Relaxed surfaces of CSi2 (P43212)

Miller indices refer to the conventional cell with roughly a = 5.0 Å, c = 5.9 Å. A slab's termination, or an adsorbate's site, needn't be the most stable one. Unless it was free, the lattice is the bulk crystal's, which may come from another functional.

A (001) slab (8 C and 16 Si atoms), relaxed in r2SCAN:
24
Lattice="4.8603 0 0 0 4.8603 0 0 0 25.2255" pbc="T T F"
Si 2.269 4.14 5.755
C 1.626 3.01 7.047
Si 1.811 1.178 7.178
Si 1.099 3.677 8.612
C 0.682 0.614 8.656
Si 3.644 0.731 8.768
Si 1.231 1.777 10.069
C 3.133 1.859 10.236
Si 3.233 3.755 10.394
Si 4.328 1.33 11.632
C 4.449 4.306 11.805
Si 1.481 4.191 12.016
Si 3.911 3.099 13.209
C 2.019 2.985 13.42
Si 1.898 1.1 13.594
Si 0.803 3.536 14.831
C 0.702 0.571 14.989
Si 3.662 0.653 15.157
Si 1.214 1.699 16.458
C 3.112 1.816 16.569
Si 3.529 3.613 16.613
Si 4.241 1.252 18.048
C 4.056 4.281 18.179
Si 4.699 3.15 19.471

A (113) slab (24 C and 48 Si atoms), relaxed in r2SCAN with the first 27 atoms held:
72
Lattice="6.8734 0 0 3.4367 12.1147 0 0 0 24.5027" pbc="T T F"
Si 8.89 7.632 10.424
Si 2.017 0.719 10.514
C 2.656 4.175 10.469
Si 4.856 0.915 10.832
Si 6.402 10.077 10.785
C 6.873 11.866 11.33
Si 7.345 2.361 11.369
Si 3.908 3.065 11.373
C 6.873 5.675 11.413
C 7.654 8.77 11.371
Si 1.42 4.511 11.911
Si 6.402 7.464 11.958
Si 5.454 4.707 12.229
C 6.093 1.251 12.274
Si 8.89 9.909 12.319
Si 2.965 7.152 12.589
Si 4.856 10.105 12.636
C 3.437 8.941 13.135
Si 0.471 0.14 13.178
C 3.437 2.75 13.217
C 4.217 5.845 13.176
Si 7.345 11.551 13.174
Si 4.856 1.586 13.716
Si 2.965 4.539 13.763
Si 2.017 1.782 14.034
Si 5.454 6.984 14.123
C 6.093 10.44 14.078
C 2.571 9.023 6.971
Si 2.829 3.924 7.092
Si 2.191 7.26 7.245
Si 4.959 6.826 7.297
C 3.375 5.789 7.601
Si 6.93 7.974 7.565
C 4.136 2.733 7.735
C 7.043 11.472 7.707
Si 4.423 0.942 7.767
Si 4.132 8.917 7.874
Si 8.189 10.014 7.936
Si 5.578 10.7 8.532
Si 5.247 3.523 8.918
C 6.026 6.975 8.855
Si 6.41 0.903 8.963
Si 1.41 3.856 9.009
C 6.847 2.678 9.471
Si 3.834 5.347 9.521
C 4.271 11.767 9.466
Si 7.349 5.959 9.592
C 3.53 8.625 9.731
Si 9.8 10.382 10.043
Si 4.828 7.409 10.225
Si 6.364 4.213 14.438
Si 8.344 7.147 14.521
C 6.91 5.995 14.935
Si 3.975 8.616 14.934
Si 7.27 9.259 14.947
C 0.815 2.86 15.046
C 3.427 11.944 15.103
Si 4.853 10.757 15.536
Si 6.412 1.607 15.587
Si 8.824 11.037 15.84
C 2.723 7.629 15.906
Si 2.067 3.943 16.011
Si 4.824 4.504 16.371
Si 4.367 1.585 16.671
C 3.578 3.168 16.738
C 7.498 11.931 16.719
Si 7.067 5.378 16.813
C 6.941 9.002 16.849
Si 8.855 8.976 17.011
Si 3.834 6.597 17.132
Si 6.037 7.422 17.131
Si 6.239 10.761 17.434
